Relaxed structures: Fm-3m ScSb(100) on I4/mmm WSi2(001)

5 cells of ScSb(100) on 8 of WSi2(001), with [031] along [110]; the film is strained by −2.4% and −2.4% in the plane and +1.0% along its normal. The learned potential PET-MAD placed the film on the substrate, for up to three pairs of terminations. DFT then relaxed up to 6 Å on each side of the interface, with the rest of the substrate held and the rest of the film rigid, and the same atoms of each slab alone.

The strained slab of Fm-3m ScSb(100) alone (20 Sb and 20 Sc atoms), relaxed in r2SCAN+rVV10:
40
Lattice="6.4072 6.4072 0 -6.4072 6.4072 0 0 0 22.4" pbc="T T F"
Sb -0.191 2.192 6.62
Sb 1.09 6.036 6.62
Sb -2.754 7.318 6.62
Sb 2.372 9.881 6.62
Sb -1.473 11.162 6.62
Sc 2.372 3.473 6.919
Sc -1.472 4.755 6.919
Sc -5.317 6.036 6.919
Sc 3.653 7.317 6.919
Sc -0.191 8.599 6.919
Sc -0.191 2.188 9.648
Sc 1.091 6.032 9.648
Sc -2.753 7.314 9.648
Sc 2.372 9.877 9.648
Sc -1.472 11.158 9.648
Sb 2.372 3.47 9.788
Sb -1.472 4.751 9.788
Sb -5.316 6.032 9.788
Sb 3.654 7.314 9.788
Sb -0.19 8.595 9.788
Sb -0.189 2.182 12.631
Sb 1.092 6.026 12.631
Sb -2.752 7.307 12.631
Sb 2.374 9.87 12.631
Sb -1.471 11.152 12.631
Sc 2.376 3.462 12.733
Sc -1.469 4.743 12.733
Sc -5.313 6.025 12.733
Sc 3.657 7.306 12.733
Sc -0.187 8.588 12.733
Sc -0.191 2.187 15.476
Sc 1.09 6.031 15.476
Sc -2.754 7.312 15.476
Sc 2.372 9.875 15.476
Sc -1.473 11.157 15.476
Sb 2.373 3.466 15.827
Sb -1.472 4.747 15.827
Sb -5.316 6.029 15.827
Sb 3.654 7.31 15.827
Sb -0.19 8.592 15.827
